Relaxed structures from a DFT study of C2 adsorbed on Mo/Si-terminated tetragonal MoSi2(110)

They can include metastable forms and reference structures, such as a clean host or a free molecule. Learned potentials proposed many of the starting structures, and made any amorphous part.

A slab (C2Mo28Si56), relaxed in rev-vdW-DF2 with the first 42 atoms held:
86
Lattice="12.0174 0 0 -6.0044 10.4182 0 0 0 22.5" pbc="T T F"
Si 10.746 0.245 6
Mo 8.155 0.744 6
Si 5.564 1.243 6
Si 3.021 1.733 6
Mo 0.43 2.232 6
Si 9.857 2.732 6
Si 7.314 3.222 6
Mo 4.723 3.721 6
Si 2.132 4.22 6
Si -0.411 4.71 6
Mo -3.002 5.209 6
Si 6.424 5.708 6
Si 3.881 6.198 6
Mo 1.29 6.697 6
Si -1.301 7.197 6
Si -3.844 7.686 6
Mo 5.583 8.186 6
Si 2.992 8.685 6
Si 0.449 9.175 6
Mo -2.142 9.674 6
Si -4.733 10.173 6
Mo 0 0 8.274
Si 9.426 0.499 8.274
Si 6.884 0.989 8.274
Mo 4.293 1.488 8.274
Si 1.702 1.988 8.274
Si -0.841 2.477 8.274
Mo 8.585 2.977 8.274
Si 5.994 3.476 8.274
Si 3.451 3.966 8.274
Mo 0.86 4.465 8.274
Si -1.731 4.964 8.274
Si 7.744 5.454 8.274
Mo 5.153 5.953 8.274
Si 2.562 6.452 8.274
Si 0.019 6.942 8.274
Mo -2.572 7.441 8.274
Si 6.854 7.941 8.274
Si 4.312 8.431 8.274
Mo 1.721 8.93 8.274
Si -0.871 9.429 8.274
Si -3.413 9.919 8.274
Mo 8.156 0.75 10.513
Mo 0.43 2.232 10.514
Mo 4.721 3.723 10.517
Mo -3.003 5.209 10.524
Si 3.902 6.196 10.519
Si -1.319 7.203 10.519
Mo 5.585 8.19 10.524
Mo -2.138 9.676 10.517
Si 10.745 0.251 10.568
Si 5.568 1.248 10.565
Si 3.018 1.733 10.565
Si 9.859 2.73 10.568
Si 7.311 3.225 10.567
Si 2.131 4.205 10.581
Si -0.416 4.696 10.58
Si 6.429 5.709 10.576
Mo 1.291 6.7 10.568
Si -3.847 7.69 10.576
Si 2.998 8.704 10.58
Si 0.451 9.195 10.58
Si -4.728 10.174 10.567
Mo 0.009 0.013 12.711
Mo 4.294 1.492 12.707
Mo 8.579 2.971 12.711
Mo 5.137 5.96 12.713
Si 2.656 6.439 12.741
Si -0.073 6.963 12.741
Mo -2.554 7.441 12.713
Si 9.407 0.511 12.823
Si 6.904 0.987 12.817
Si 1.684 1.997 12.818
Si -0.819 2.472 12.824
Si 5.974 3.483 12.83
Si 3.506 3.939 12.849
Mo 0.858 4.464 12.796
Si 7.767 5.455 12.847
Si 6.833 7.946 12.847
Mo 1.725 8.939 12.794
Si -0.924 9.462 12.849
Si -3.391 9.918 12.83
Si -1.79 4.95 12.851
Si 4.373 8.451 12.851
C 1.163 6.042 14.147
C 1.42 7.362 14.147

A slab (C2Mo28Si56), relaxed in rev-vdW-DF2 with the first 42 atoms held:
86
Lattice="12.0174 0 0 -6.0044 10.4182 0 0 0 22.5" pbc="T T F"
Si 10.746 0.245 6
Mo 8.155 0.744 6
Si 5.564 1.243 6
Si 3.021 1.733 6
Mo 0.43 2.232 6
Si 9.857 2.732 6
Si 7.314 3.222 6
Mo 4.723 3.721 6
Si 2.132 4.22 6
Si -0.411 4.71 6
Mo -3.002 5.209 6
Si 6.424 5.708 6
Si 3.881 6.198 6
Mo 1.29 6.697 6
Si -1.301 7.197 6
Si -3.844 7.686 6
Mo 5.583 8.186 6
Si 2.992 8.685 6
Si 0.449 9.175 6
Mo -2.142 9.674 6
Si -4.733 10.173 6
Mo 0 0 8.274
Si 9.426 0.499 8.274
Si 6.884 0.989 8.274
Mo 4.293 1.488 8.274
Si 1.702 1.988 8.274
Si -0.841 2.477 8.274
Mo 8.585 2.977 8.274
Si 5.994 3.476 8.274
Si 3.451 3.966 8.274
Mo 0.86 4.465 8.274
Si -1.731 4.964 8.274
Si 7.744 5.454 8.274
Mo 5.153 5.953 8.274
Si 2.562 6.452 8.274
Si 0.019 6.942 8.274
Mo -2.572 7.441 8.274
Si 6.854 7.941 8.274
Si 4.312 8.431 8.274
Mo 1.721 8.93 8.274
Si -0.871 9.429 8.274
Si -3.413 9.919 8.274
Mo 8.152 0.743 10.528
Mo 0.43 2.232 10.51
Mo 4.726 3.722 10.528
Mo -2.999 5.213 10.506
Si 6.438 5.701 10.545
Mo 1.298 6.71 10.55
Mo 5.575 8.173 10.549
Si 0.435 9.182 10.545
Mo -2.145 9.67 10.507
Si 10.747 0.258 10.56
Si 5.564 1.244 10.565
Si 3.018 1.723 10.562
Si 9.859 2.742 10.562
Si 7.313 3.221 10.565
Si 2.13 4.207 10.56
Si -0.414 4.707 10.561
Si 3.887 6.194 10.593
Si -1.296 7.196 10.566
Si -3.848 7.687 10.567
Si 2.987 8.689 10.594
Si -4.73 10.177 10.561
Mo 0.014 0.012 12.714
Mo 4.294 1.463 12.71
Mo 8.584 3.001 12.71
Mo 0.846 4.453 12.714
Mo -2.572 7.441 12.704
Si 9.402 0.582 12.843
Si 6.899 1.006 12.837
Si 1.687 1.995 12.819
Si -0.827 2.469 12.819
Si 5.979 3.459 12.838
Si 3.475 3.882 12.844
Si -1.762 4.982 12.819
Si 7.76 5.458 12.805
Mo 5.137 5.911 12.781
Si 2.485 6.259 12.818
Si 4.39 8.622 12.82
Mo 1.736 8.973 12.781
Si -0.886 9.425 12.804
Si -3.381 9.901 12.819
Si -0.01 6.909 12.865
Si 6.883 7.973 12.866
C 3.979 7.028 14.039
C 2.893 7.853 14.038
